Relaxed structures from a DFT study of MoOCl4 adsorbed on bare RuO2(110)

They can include metastable forms and reference structures, such as a clean host or a free molecule. Learned potentials proposed many of the starting structures, and made any amorphous part.

A slab (Cl4MoO73Ru36, net moment 11.1 μB), relaxed in r2SCAN+rVV10 with the first 36 atoms held:
114
Lattice="11.253 0 0 -4.1649 10.4539 0 0 0 30" pbc="T T F"
O 0 0 5
O 8.683 1.742 5
O 6.114 3.484 5
O 3.544 5.227 5
O 0.975 6.969 5
O -1.594 8.711 5
O 2.367 0.725 6.229
Ru 4.341 0.871 6.229
Ru 9.967 0.871 6.229
O 6.316 1.017 6.229
O -0.202 2.467 6.229
Ru 1.772 2.613 6.229
Ru 7.398 2.613 6.229
O 3.747 2.759 6.229
O 8.481 4.21 6.229
Ru -0.797 4.356 6.229
Ru 4.829 4.356 6.229
O 1.177 4.501 6.229
O 5.911 5.952 6.229
Ru 2.26 6.098 6.229
Ru 7.886 6.098 6.229
O -1.392 6.244 6.229
O 3.342 7.694 6.229
Ru -0.31 7.84 6.229
Ru 5.316 7.84 6.229
O 7.29 7.986 6.229
O 0.773 9.436 6.229
Ru -2.879 9.582 6.229
Ru 2.747 9.582 6.229
O 4.721 9.728 6.229
O 0 0 7.457
O 8.683 1.742 7.457
O 6.114 3.484 7.457
O 3.544 5.227 7.457
O 0.975 6.969 7.457
O -1.594 8.711 7.457
O 4.343 0.87 8.099
O 1.772 2.614 8.102
O -0.801 4.358 8.108
O 7.888 6.097 8.109
O 5.318 7.839 8.102
O 2.746 9.583 8.099
Ru 5.627 -0.001 9.326
Ru 3.058 1.742 9.32
Ru 0.478 3.49 9.33
Ru 9.169 5.228 9.347
Ru 6.611 6.962 9.335
Ru 4.031 8.712 9.319
Ru 0 0 9.414
O 1.975 0.146 9.375
O 6.709 1.595 9.379
Ru 8.684 1.741 9.416
O -0.596 1.888 9.376
O 4.139 3.338 9.375
Ru 6.113 3.483 9.416
O 8.088 3.631 9.382
O 1.569 5.081 9.376
Ru 3.544 5.227 9.415
O 5.52 5.372 9.378
O -1 6.823 9.382
Ru 0.976 6.969 9.416
O 2.95 7.115 9.374
O 7.685 8.565 9.377
Ru -1.594 8.712 9.416
O 0.381 8.858 9.379
O 5.114 10.307 9.374
O 4.343 0.87 10.569
O 1.773 2.613 10.556
O -0.794 4.353 10.583
O 7.88 6.103 10.594
O 5.315 7.841 10.554
O 2.747 9.582 10.568
O 0 -0.001 11.336
O 8.684 1.732 11.336
O 6.104 3.477 11.335
O 3.545 5.227 11.336
O 0.984 6.972 11.336
O -1.591 8.723 11.335
Ru 4.346 0.868 12.42
Ru 1.779 2.609 12.404
Ru 5.315 7.841 12.402
Ru 2.747 9.582 12.419
O 8.486 4.219 12.537
Ru -0.795 4.354 12.475
Ru 7.89 6.095 12.511
O -1.4 6.236 12.537
O 2.382 0.741 12.621
O 6.307 0.998 12.627
O -0.173 2.472 12.579
Ru 7.405 2.622 12.647
O 3.737 2.739 12.621
O 1.183 4.473 12.579
O 5.907 5.977 12.576
O 3.354 7.711 12.623
Ru -0.316 7.83 12.647
O 7.266 7.982 12.576
O 0.787 9.452 12.627
O 4.71 9.71 12.623
Ru 9.977 0.875 12.662
Ru 4.831 4.363 12.659
Ru 2.259 6.089 12.662
Ru -2.886 9.578 12.659
O 0.002 0.003 13.774
O 8.697 1.754 13.764
O 6.116 3.489 13.759
O 3.543 5.224 13.775
O 0.968 6.953 13.764
O -1.598 8.708 13.758
O -0.894 4.423 14.499
Cl 7.841 6.128 14.911
Mo -1.518 4.825 16.042
Cl 8.056 3.564 16.866
Cl -0.96 6.835 16.898
Cl 0.028 3.754 17.324

A slab (Cl4MoO73Ru36, net moment 11.1 μB), relaxed in r2SCAN+rVV10 with the first 36 atoms held:
114
Lattice="11.253 0 0 -4.1649 10.4539 0 0 0 30" pbc="T T F"
O 0 0 5
O 8.683 1.742 5
O 6.114 3.484 5
O 3.544 5.227 5
O 0.975 6.969 5
O -1.594 8.711 5
O 2.367 0.725 6.229
Ru 4.341 0.871 6.229
Ru 9.967 0.871 6.229
O 6.316 1.017 6.229
O -0.202 2.467 6.229
Ru 1.772 2.613 6.229
Ru 7.398 2.613 6.229
O 3.747 2.759 6.229
O 8.481 4.21 6.229
Ru -0.797 4.356 6.229
Ru 4.829 4.356 6.229
O 1.177 4.501 6.229
O 5.911 5.952 6.229
Ru 2.26 6.098 6.229
Ru 7.886 6.098 6.229
O -1.392 6.244 6.229
O 3.342 7.694 6.229
Ru -0.31 7.84 6.229
Ru 5.316 7.84 6.229
O 7.29 7.986 6.229
O 0.773 9.436 6.229
Ru -2.879 9.582 6.229
Ru 2.747 9.582 6.229
O 4.721 9.728 6.229
O 0 0 7.457
O 8.683 1.742 7.457
O 6.114 3.484 7.457
O 3.544 5.227 7.457
O 0.975 6.969 7.457
O -1.594 8.711 7.457
O 4.343 0.87 8.099
O 1.77 2.614 8.102
O -0.799 4.357 8.109
O 7.89 6.095 8.108
O 5.317 7.84 8.102
O 2.746 9.583 8.099
Ru 5.626 0 9.326
Ru 3.057 1.741 9.319
Ru 0.477 3.491 9.335
Ru -2.08 5.225 9.347
Ru 6.61 6.963 9.33
Ru 4.031 8.711 9.32
Ru 0 -0.001 9.414
O 1.975 0.146 9.374
O 6.708 1.595 9.379
Ru 8.683 1.741 9.416
O -0.596 1.888 9.378
O 4.139 3.338 9.374
Ru 6.113 3.484 9.416
O 8.089 3.63 9.382
O 1.569 5.081 9.378
Ru 3.544 5.227 9.414
O 5.519 5.372 9.376
O -1 6.822 9.382
Ru 0.976 6.97 9.416
O 2.95 7.115 9.375
O 7.684 8.565 9.376
Ru -1.595 8.712 9.416
O 0.38 8.858 9.379
O 5.113 10.306 9.375
O 4.341 0.871 10.568
O 1.773 2.612 10.554
O -0.791 4.351 10.594
O 7.883 6.1 10.583
O 5.315 7.84 10.556
O 2.745 9.583 10.569
O 0 0 11.336
O 8.68 1.73 11.335
O 6.104 3.481 11.336
O 3.544 5.225 11.336
O 0.984 6.976 11.335
O -1.596 8.72 11.336
Ru 4.341 0.871 12.419
Ru 1.773 2.612 12.401
Ru 5.31 7.844 12.404
Ru 2.743 9.584 12.42
O 8.488 4.217 12.536
Ru -0.802 4.358 12.511
Ru 7.883 6.099 12.475
O -1.397 6.233 12.537
O 2.378 0.742 12.622
O 6.301 1 12.627
O -0.177 2.471 12.575
Ru 7.404 2.622 12.647
O 3.734 2.742 12.622
O 1.182 4.476 12.576
O 5.905 5.98 12.579
O 3.351 7.713 12.621
Ru -0.317 7.831 12.646
O 7.262 7.981 12.578
O 0.781 9.455 12.627
O 4.706 9.711 12.621
Ru 9.974 0.875 12.659
Ru 4.83 4.364 12.662
Ru 2.257 6.09 12.659
Ru -2.888 9.578 12.662
O 8.687 1.745 13.758
O 6.12 3.5 13.764
O 3.546 5.229 13.775
O 0.973 6.964 13.758
O -1.609 8.699 13.764
O 7.086 10.45 13.775
O 7.983 6.031 14.498
Cl -0.757 4.318 14.911
Mo 8.623 5.652 16.041
Cl -0.934 6.909 16.834
Cl 8.058 3.658 16.931
Cl 7.099 6.756 17.322

A slab (Cl4MoO73Ru36, net moment 11.1 μB), relaxed in r2SCAN+rVV10 with the first 36 atoms held:
114
Lattice="11.253 0 0 -4.1649 10.4539 0 0 0 30" pbc="T T F"
O 0 0 5
O 8.683 1.742 5
O 6.114 3.484 5
O 3.544 5.227 5
O 0.975 6.969 5
O -1.594 8.711 5
O 2.367 0.725 6.229
Ru 4.341 0.871 6.229
Ru 9.967 0.871 6.229
O 6.316 1.017 6.229
O -0.202 2.467 6.229
Ru 1.772 2.613 6.229
Ru 7.398 2.613 6.229
O 3.747 2.759 6.229
O 8.481 4.21 6.229
Ru -0.797 4.356 6.229
Ru 4.829 4.356 6.229
O 1.177 4.501 6.229
O 5.911 5.952 6.229
Ru 2.26 6.098 6.229
Ru 7.886 6.098 6.229
O -1.392 6.244 6.229
O 3.342 7.694 6.229
Ru -0.31 7.84 6.229
Ru 5.316 7.84 6.229
O 7.29 7.986 6.229
O 0.773 9.436 6.229
Ru -2.879 9.582 6.229
Ru 2.747 9.582 6.229
O 4.721 9.728 6.229
O 0 0 7.457
O 8.683 1.742 7.457
O 6.114 3.484 7.457
O 3.544 5.227 7.457
O 0.975 6.969 7.457
O -1.594 8.711 7.457
O 4.342 0.87 8.099
O 1.769 2.615 8.103
O -0.801 4.357 8.109
O 7.889 6.095 8.109
O 5.319 7.838 8.103
O 2.746 9.582 8.099
Ru 5.626 -0.001 9.325
Ru 3.056 1.742 9.319
Ru 0.476 3.492 9.335
Ru -2.082 5.227 9.35
Ru 6.612 6.961 9.335
Ru 4.032 8.711 9.319
Ru 0 -0.001 9.413
O 1.974 0.146 9.375
O 6.708 1.595 9.377
Ru 8.683 1.741 9.415
O -0.597 1.889 9.378
O 4.139 3.337 9.374
Ru 6.113 3.483 9.415
O 8.089 3.631 9.383
O 1.569 5.081 9.377
Ru 3.544 5.226 9.413
O 5.52 5.371 9.378
O -1 6.823 9.382
Ru 0.975 6.969 9.416
O 2.95 7.115 9.375
O 7.684 8.564 9.377
Ru -1.595 8.712 9.416
O 0.38 8.858 9.379
O 5.113 10.307 9.374
O 4.341 0.87 10.567
O 1.772 2.613 10.554
O -0.795 4.356 10.594
O 7.886 6.1 10.594
O 5.316 7.84 10.554
O 2.747 9.582 10.567
O 11.251 -0.001 11.333
O 8.681 1.734 11.335
O 6.107 3.479 11.335
O 3.544 5.224 11.333
O 0.979 6.971 11.335
O -1.595 8.717 11.335
Ru 4.342 0.869 12.418
Ru 1.774 2.61 12.402
Ru 5.312 7.841 12.402
Ru 2.745 9.582 12.418
Ru -0.801 4.356 12.503
Ru 7.888 6.095 12.503
O 2.378 0.742 12.617
O 6.303 0.997 12.622
O -0.178 2.47 12.57
Ru 7.403 2.62 12.65
O 3.734 2.739 12.618
O 8.487 4.218 12.562
O 1.18 4.475 12.574
O 5.905 5.976 12.57
O -1.4 6.233 12.581
O 3.353 7.711 12.617
Ru -0.315 7.833 12.648
O 7.265 7.979 12.573
O 0.783 9.453 12.618
O 4.708 9.709 12.618
Ru 9.973 0.873 12.658
Ru 4.829 4.36 12.658
Ru 2.259 6.088 12.657
Ru -2.889 9.578 12.657
O 11.251 -0.001 13.771
O 8.686 1.74 13.76
O 6.111 3.486 13.76
O 3.545 5.224 13.771
O 0.979 6.96 13.757
O -1.605 8.713 13.757
Cl -0.723 4.225 14.928
Cl 7.736 6.118 14.928
O -0.676 7.305 16.151
Mo -1.585 5.962 16.42
Cl -0.459 4.739 17.986
Cl 8.115 6.548 17.987

A slab (Cl4MoO73Ru36, net moment 8.4 μB), relaxed in r2SCAN+rVV10 with the first 36 atoms held:
114
Lattice="11.253 0 0 -4.1649 10.4539 0 0 0 30" pbc="T T F"
O 0 0 5
O 8.683 1.742 5
O 6.114 3.484 5
O 3.544 5.227 5
O 0.975 6.969 5
O -1.594 8.711 5
O 2.367 0.725 6.229
Ru 4.341 0.871 6.229
Ru 9.967 0.871 6.229
O 6.316 1.017 6.229
O -0.202 2.467 6.229
Ru 1.772 2.613 6.229
Ru 7.398 2.613 6.229
O 3.747 2.759 6.229
O 8.481 4.21 6.229
Ru -0.797 4.356 6.229
Ru 4.829 4.356 6.229
O 1.177 4.501 6.229
O 5.911 5.952 6.229
Ru 2.26 6.098 6.229
Ru 7.886 6.098 6.229
O -1.392 6.244 6.229
O 3.342 7.694 6.229
Ru -0.31 7.84 6.229
Ru 5.316 7.84 6.229
O 7.29 7.986 6.229
O 0.773 9.436 6.229
Ru -2.879 9.582 6.229
Ru 2.747 9.582 6.229
O 4.721 9.728 6.229
O 0 0 7.457
O 8.683 1.742 7.457
O 6.114 3.484 7.457
O 3.544 5.227 7.457
O 0.975 6.969 7.457
O -1.594 8.711 7.457
O 4.344 0.864 8.116
O 1.781 2.608 8.105
O -0.802 4.365 8.106
O 7.892 6.103 8.109
O 5.32 7.843 8.11
O 2.739 9.587 8.114
Ru 3.07 1.734 9.349
Ru 0.49 3.486 9.318
Ru 6.616 6.965 9.343
Ru 4.016 8.725 9.341
Ru 11.244 0.009 9.391
O 1.972 0.151 9.378
O 6.705 1.598 9.381
Ru 8.677 1.752 9.41
O -0.601 1.898 9.363
O 4.144 3.335 9.376
Ru 6.115 3.487 9.417
O 8.085 3.641 9.375
O 1.579 5.076 9.37
Ru 3.554 5.223 9.41
Ru 9.162 5.239 9.353
O 5.527 5.373 9.372
O -0.997 6.823 9.383
Ru 0.984 6.965 9.399
O 2.957 7.114 9.373
O 7.682 8.57 9.379
Ru -1.593 8.714 9.397
O 0.388 8.857 9.384
O 5.103 10.317 9.37
Ru 1.468 10.45 9.372
O 5.319 7.834 10.546
O 4.358 0.891 10.633
O 1.777 2.623 10.563
O -0.799 4.35 10.561
O 7.872 6.082 10.637
O 2.754 9.59 10.622
O 11.196 0.053 11.304
O 8.657 1.778 11.33
O 6.115 3.493 11.346
O 3.578 5.204 11.334
O 1.028 6.93 11.315
O -1.591 8.719 11.287
Ru 1.769 2.615 12.414
Ru -0.789 4.363 12.411
Ru 5.324 7.845 12.388
O 2.34 0.74 12.498
Ru 4.32 0.838 12.543
O -1.354 6.236 12.498
Ru -0.257 7.814 12.509
O 7.272 8.017 12.514
O 0.783 9.419 12.524
Ru -2.937 9.629 12.493
O 4.729 9.711 12.544
O 6.286 1.007 12.649
O -0.197 2.499 12.63
O 1.177 4.479 12.627
Ru 7.923 6.141 12.562
O 3.385 7.681 12.552
Ru 2.752 9.576 12.596
Ru 9.931 0.894 12.665
Ru 7.389 2.621 12.677
O 3.724 2.728 12.662
O 8.515 4.247 12.666
Ru 4.841 4.357 12.69
O 5.937 5.995 12.669
Ru 2.303 6.08 12.669
O 11.212 0.043 13.709
O 1.023 6.935 13.709
O -1.619 8.724 13.679
O 8.668 1.753 13.797
O 6.118 3.499 13.808
O 3.562 5.212 13.812
Cl 2.854 9.474 14.853
Cl 3.918 0.346 15.117
Cl 8.361 6.558 15.079
Mo -1.644 8.761 15.529
O -2.902 9.521 16.284
Cl -0.168 7.794 16.93

A slab (Cl4MoO73Ru36, net moment 6.1 μB), relaxed in rev-vdW-DF2 with the first 36 atoms held:
114
Lattice="11.316 0 0 -4.1882 10.5124 0 0 0 30.168" pbc="T T F"
O 0 0 5.028
O 8.732 1.752 5.028
O 6.148 3.503 5.028
O 3.564 5.256 5.028
O 0.981 7.008 5.028
O -1.603 8.76 5.028
O 2.38 0.729 6.264
Ru 4.365 0.876 6.264
Ru 10.023 0.876 6.264
O 6.351 1.023 6.264
O -0.203 2.481 6.264
Ru 1.782 2.628 6.264
Ru 7.439 2.628 6.264
O 3.768 2.775 6.264
O 8.528 4.234 6.264
Ru -0.802 4.38 6.264
Ru 4.856 4.38 6.264
O 1.184 4.526 6.264
O 5.944 5.985 6.264
Ru 2.273 6.132 6.264
Ru 7.93 6.132 6.264
O -1.4 6.279 6.264
O 3.361 7.737 6.264
Ru -0.312 7.884 6.264
Ru 5.346 7.884 6.264
O 7.331 8.031 6.264
O 0.777 9.489 6.264
Ru -2.895 9.636 6.264
Ru 2.762 9.636 6.264
O 4.747 9.783 6.264
O 0 0 7.499
O 8.732 1.752 7.499
O 6.148 3.503 7.499
O 3.564 5.256 7.499
O 0.981 7.008 7.499
O -1.603 8.76 7.499
O 4.367 0.875 8.157
O 1.781 2.629 8.159
O -0.805 4.383 8.165
O 7.933 6.131 8.166
O 5.348 7.883 8.159
O 2.761 9.637 8.157
Ru 5.658 0 9.374
O 1.981 0.139 9.425
O 6.752 1.613 9.43
Ru 3.075 1.751 9.369
O -0.604 1.892 9.427
O 4.168 3.365 9.426
Ru 0.482 3.51 9.376
O 8.128 3.643 9.431
O 1.583 5.117 9.427
Ru -2.095 5.257 9.39
O 5.545 5.395 9.427
O -1 6.869 9.432
Ru 6.647 7.003 9.38
O 2.961 7.147 9.426
O 7.733 8.621 9.428
Ru 4.054 8.761 9.369
O 0.377 8.899 9.43
O 5.148 10.373 9.426
Ru 0.001 0 9.454
Ru 8.732 1.751 9.455
Ru 6.147 3.504 9.454
Ru 3.564 5.256 9.454
Ru 0.981 7.009 9.455
Ru -1.604 8.761 9.454
O 4.367 0.876 10.602
O 1.784 2.627 10.591
O -0.8 4.379 10.62
O 7.924 6.137 10.623
O 5.346 7.885 10.591
O 2.763 9.636 10.602
O 0.002 0 11.386
O 8.736 1.746 11.385
O 6.142 3.502 11.384
O 3.566 5.256 11.386
O 0.988 7.009 11.385
O -1.603 8.769 11.384
Ru 4.37 0.875 12.478
Ru 1.786 2.626 12.464
Ru -0.799 4.379 12.534
Ru 5.347 7.885 12.464
Ru 2.764 9.636 12.476
O 2.399 0.754 12.629
O 6.34 1 12.629
O -0.173 2.493 12.606
O 3.753 2.751 12.628
O 8.534 4.249 12.568
O 1.185 4.496 12.606
O 5.95 6.015 12.601
Ru 7.936 6.13 12.554
O -1.412 6.269 12.567
O 3.379 7.76 12.63
O 7.307 8.017 12.6
O 0.794 9.511 12.629
O 4.735 9.759 12.63
Ru 10.031 0.88 12.701
Ru 7.448 2.637 12.685
Ru 4.86 4.388 12.698
Ru 2.272 6.126 12.701
Ru -0.316 7.875 12.685
Ru -2.901 9.632 12.698
O 0.003 0.002 13.793
O 8.737 1.758 13.784
O 6.148 3.501 13.774
O 3.564 5.255 13.793
O 0.977 7.003 13.784
O -1.6 8.763 13.774
O -0.925 4.465 14.55
Cl 7.879 6.171 14.973
Mo -1.558 4.883 16.096
Cl 8.079 3.583 16.879
Cl -0.968 6.914 16.901
Cl -0.02 3.826 17.409

A slab (Cl4MoO73Ru36, net moment 8.4 μB), relaxed in vdW-DF2 with the first 36 atoms held:
114
Lattice="11.6063 0 0 -4.2956 10.7821 0 0 0 30.942" pbc="T T F"
O 0 0 5.157
O 8.956 1.797 5.157
O 6.306 3.593 5.157
O 3.655 5.391 5.157
O 1.006 7.188 5.157
O -1.644 8.985 5.157
O 2.441 0.748 6.425
Ru 4.477 0.898 6.425
Ru 10.28 0.898 6.425
O 6.514 1.049 6.425
O -0.208 2.545 6.425
Ru 1.828 2.695 6.425
Ru 7.63 2.695 6.425
O 3.865 2.846 6.425
O 8.747 4.342 6.425
Ru -0.822 4.493 6.425
Ru 4.981 4.493 6.425
O 1.214 4.642 6.425
O 6.097 6.139 6.425
Ru 2.331 6.29 6.425
Ru 8.134 6.29 6.425
O -1.436 6.44 6.425
O 3.447 7.936 6.425
Ru -0.32 8.086 6.425
Ru 5.483 8.086 6.425
O 7.519 8.237 6.425
O 0.797 9.732 6.425
Ru -2.969 9.883 6.425
Ru 2.833 9.883 6.425
O 4.869 10.034 6.425
O 0 0 7.691
O 8.956 1.797 7.691
O 6.306 3.593 7.691
O 3.655 5.391 7.691
O 1.006 7.188 7.691
O -1.644 8.985 7.691
O 4.479 0.898 8.367
O 1.827 2.696 8.369
O -0.825 4.495 8.377
O 8.136 6.288 8.378
O 5.485 8.086 8.37
O 2.832 9.884 8.367
Ru 5.804 0 9.621
Ru 3.154 1.796 9.615
Ru 0.494 3.6 9.623
Ru 9.456 5.393 9.639
Ru 6.819 7.181 9.629
Ru 4.158 8.985 9.614
Ru 0 0 9.697
O 2.034 0.147 9.668
O 6.924 1.652 9.674
Ru 8.957 1.796 9.699
O -0.617 1.944 9.669
O 4.272 3.448 9.668
Ru 6.305 3.594 9.698
O 8.338 3.74 9.676
O 1.621 5.245 9.67
Ru 3.656 5.391 9.697
O 5.69 5.537 9.67
O -1.028 7.043 9.676
Ru 1.007 7.188 9.698
O 3.04 7.335 9.668
O 7.929 8.838 9.67
Ru -1.645 8.987 9.698
O 0.388 9.13 9.673
O 5.277 10.635 9.668
O 4.479 0.898 10.887
O 1.829 2.695 10.877
O -0.82 4.49 10.904
O 8.127 6.294 10.91
O 5.483 8.087 10.877
O 2.834 9.884 10.887
O 0.001 0 11.674
O 8.959 1.791 11.674
O 6.298 3.593 11.672
O 3.657 5.393 11.674
O 1.013 7.189 11.674
O -1.646 8.994 11.672
Ru 4.481 0.898 12.805
Ru 1.831 2.695 12.791
Ru 5.483 8.087 12.79
Ru 2.834 9.884 12.804
O -0.175 2.557 12.948
O 8.753 4.357 12.905
Ru -0.821 4.492 12.857
O 1.216 4.61 12.945
O 6.099 6.173 12.944
Ru 8.137 6.288 12.889
O -1.447 6.432 12.902
O 7.49 8.225 12.944
O 2.458 0.776 12.971
Ru 10.29 0.901 13.042
O 6.502 1.027 12.966
Ru 7.638 2.705 13.008
O 3.846 2.822 12.97
Ru 4.98 4.503 13.036
Ru 2.333 6.282 13.041
O 3.467 7.96 12.974
Ru -0.325 8.078 13.007
O 0.813 9.754 12.965
Ru -2.979 9.882 13.036
O 4.856 10.007 12.974
O 8.97 1.8 14.136
O 6.3 3.597 14.122
O 1.008 7.176 14.136
O -1.649 8.991 14.122
O 0.002 0.003 14.169
O 3.653 5.39 14.168
O -0.928 4.578 14.955
Cl 8.094 6.314 15.385
Mo -1.522 5.007 16.533
Cl -0.954 7.09 17.338
Cl 8.398 3.704 17.407
Cl 0.1 3.956 17.828

A slab (Cl4MoO73Ru36, net moment 4.8 μB), relaxed in rev-vdW-DF2 with the first 36 atoms held:
114
Lattice="11.316 0 0 -4.1882 10.5124 0 0 0 30.168" pbc="T T F"
O 0 0 5.028
O 8.732 1.752 5.028
O 6.148 3.503 5.028
O 3.564 5.256 5.028
O 0.981 7.008 5.028
O -1.603 8.76 5.028
O 2.38 0.729 6.264
Ru 4.365 0.876 6.264
Ru 10.023 0.876 6.264
O 6.351 1.023 6.264
O -0.203 2.481 6.264
Ru 1.782 2.628 6.264
Ru 7.439 2.628 6.264
O 3.768 2.775 6.264
O 8.528 4.234 6.264
Ru -0.802 4.38 6.264
Ru 4.856 4.38 6.264
O 1.184 4.526 6.264
O 5.944 5.985 6.264
Ru 2.273 6.132 6.264
Ru 7.93 6.132 6.264
O -1.4 6.279 6.264
O 3.361 7.737 6.264
Ru -0.312 7.884 6.264
Ru 5.346 7.884 6.264
O 7.331 8.031 6.264
O 0.777 9.489 6.264
Ru -2.895 9.636 6.264
Ru 2.762 9.636 6.264
O 4.747 9.783 6.264
O 0 0 7.499
O 8.732 1.752 7.499
O 6.148 3.503 7.499
O 3.564 5.256 7.499
O 0.981 7.008 7.499
O -1.603 8.76 7.499
O 4.37 0.876 8.163
O 1.786 2.631 8.157
O -0.801 4.385 8.161
O 7.933 6.136 8.16
O 5.346 7.888 8.165
O 2.763 9.64 8.163
Ru 0.004 0.001 9.449
O 1.985 0.141 9.423
O 6.755 1.615 9.434
Ru 3.077 1.753 9.372
Ru 8.735 1.756 9.45
O -0.599 1.892 9.421
O 4.169 3.367 9.429
Ru 0.494 3.504 9.371
O 8.127 3.647 9.423
O 1.585 5.12 9.435
Ru 9.212 5.266 9.382
O 5.548 5.397 9.42
O -1.002 6.872 9.433
Ru 6.649 7.004 9.378
O 2.959 7.152 9.427
O 7.736 8.62 9.429
Ru 4.039 8.773 9.386
O 0.38 8.903 9.427
O 5.149 10.376 9.433
Ru 1.486 10.506 9.391
Ru 6.149 3.506 9.455
Ru 3.567 5.259 9.452
Ru 0.979 7.012 9.451
Ru -1.6 8.763 9.452
O 4.371 0.875 10.597
O 1.785 2.625 10.608
O -0.802 4.378 10.586
O 7.922 6.127 10.63
O 5.346 7.884 10.58
O 2.759 9.638 10.65
O -0.005 0.03 11.39
O 8.74 1.77 11.376
O 6.154 3.518 11.386
O 3.582 5.263 11.383
O 1.009 7.017 11.395
O -1.597 8.774 11.384
Ru 5.355 7.896 12.447
Ru 4.382 0.884 12.468
Ru 1.796 2.631 12.487
Ru -0.791 4.39 12.456
O 2.412 0.749 12.628
O 6.337 1.022 12.602
O -0.177 2.518 12.643
O 3.765 2.757 12.63
O 8.568 4.264 12.621
O 1.177 4.508 12.623
O 5.965 6.035 12.641
Ru 7.951 6.153 12.575
O -1.381 6.265 12.552
O 3.399 7.758 12.61
O 7.315 8.038 12.571
O 0.777 9.522 12.615
Ru 2.766 9.645 12.628
Ru -2.916 9.653 12.644
O 4.75 9.762 12.584
Ru 10.014 0.889 12.693
Ru 7.451 2.641 12.687
Ru 4.868 4.404 12.705
Ru 2.299 6.138 12.698
Ru -0.288 7.875 12.65
O 0 0.024 13.748
O 8.738 1.758 13.784
O 6.17 3.534 13.767
O 3.554 5.24 13.809
O 0.992 6.997 13.753
O -1.666 8.688 13.977
Cl 2.812 9.65 14.913
Cl 8.147 6.237 14.984
Mo -1.94 8.352 15.789
O -3.371 9.027 16.317
Cl -0.433 9.963 16.392
Cl -1.048 6.867 17.266

A slab (Cl4MoO73Ru36, net moment 6.8 μB), relaxed in vdW-DF2 with the first 36 atoms held:
114
Lattice="11.6063 0 0 -4.2956 10.7821 0 0 0 30.942" pbc="T T F"
O 0 0 5.157
O 8.956 1.797 5.157
O 6.306 3.593 5.157
O 3.655 5.391 5.157
O 1.006 7.188 5.157
O -1.644 8.985 5.157
O 2.441 0.748 6.425
Ru 4.477 0.898 6.425
Ru 10.28 0.898 6.425
O 6.514 1.049 6.425
O -0.208 2.545 6.425
Ru 1.828 2.695 6.425
Ru 7.63 2.695 6.425
O 3.865 2.846 6.425
O 8.747 4.342 6.425
Ru -0.822 4.493 6.425
Ru 4.981 4.493 6.425
O 1.214 4.642 6.425
O 6.097 6.139 6.425
Ru 2.331 6.29 6.425
Ru 8.134 6.29 6.425
O -1.436 6.44 6.425
O 3.447 7.936 6.425
Ru -0.32 8.086 6.425
Ru 5.483 8.086 6.425
O 7.519 8.237 6.425
O 0.797 9.732 6.425
Ru -2.969 9.883 6.425
Ru 2.833 9.883 6.425
O 4.869 10.034 6.425
O 0 0 7.691
O 8.956 1.797 7.691
O 6.306 3.593 7.691
O 3.655 5.391 7.691
O 1.006 7.188 7.691
O -1.644 8.985 7.691
O 4.48 0.897 8.374
O 1.83 2.695 8.367
O -0.822 4.497 8.371
O 8.136 6.292 8.372
O 5.484 8.09 8.375
O 2.832 9.884 8.376
Ru 3.155 1.795 9.618
Ru 0.505 3.593 9.615
Ru 9.447 5.4 9.631
Ru 6.82 7.182 9.624
Ru 4.141 8.996 9.633
Ru 1.524 10.772 9.641
Ru 0 0.001 9.687
O 2.036 0.145 9.671
O 6.924 1.65 9.675
Ru 8.956 1.8 9.694
O -0.616 1.944 9.661
O 4.273 3.447 9.67
Ru 6.306 3.595 9.697
O 8.336 3.743 9.667
O 1.624 5.244 9.672
Ru 3.658 5.391 9.695
O 5.692 5.536 9.664
O -1.031 7.045 9.679
Ru 1.006 7.189 9.69
O 3.038 7.337 9.667
O 7.932 8.838 9.675
Ru -1.643 8.986 9.707
O 0.39 9.132 9.677
O 5.273 10.638 9.671
O 4.481 0.893 10.882
O 1.829 2.691 10.89
O -0.824 4.489 10.871
O 8.126 6.284 10.914
O 5.482 8.085 10.863
O 2.829 9.883 10.935
O 11.59 0.03 11.671
O 8.957 1.811 11.663
O 6.309 3.603 11.674
O 3.67 5.39 11.671
O 1.038 7.186 11.676
O -1.641 8.993 11.691
Ru 4.487 0.897 12.795
Ru 1.835 2.692 12.814
Ru -0.815 4.498 12.783
Ru 5.489 8.093 12.769
O 6.491 1.044 12.943
Ru 8.152 6.308 12.908
O -1.411 6.423 12.89
O 7.497 8.25 12.899
O 0.789 9.752 12.948
O 4.87 10.004 12.931
O 2.46 0.759 12.957
Ru 10.265 0.908 13.041
O -0.186 2.579 12.982
Ru 7.635 2.704 13.009
O 3.853 2.818 12.971
O 8.784 4.367 12.954
Ru 4.991 4.508 13.035
O 1.203 4.615 12.968
O 6.113 6.187 12.971
Ru 2.361 6.284 13.044
O 3.488 7.948 12.953
Ru -0.277 8.056 12.964
Ru -3.018 9.909 12.961
Ru 2.834 9.885 12.974
O 11.589 0.033 14.126
O 8.964 1.796 14.139
O 6.318 3.621 14.119
O 1.036 7.162 14.118
O 3.647 5.375 14.174
O -1.714 8.923 14.34
Cl 2.87 9.886 15.313
Cl 8.335 6.418 15.387
Mo -1.905 8.618 16.176
O -3.364 9.224 16.776
Cl -0.439 10.323 16.765
Cl -0.858 7.066 17.527
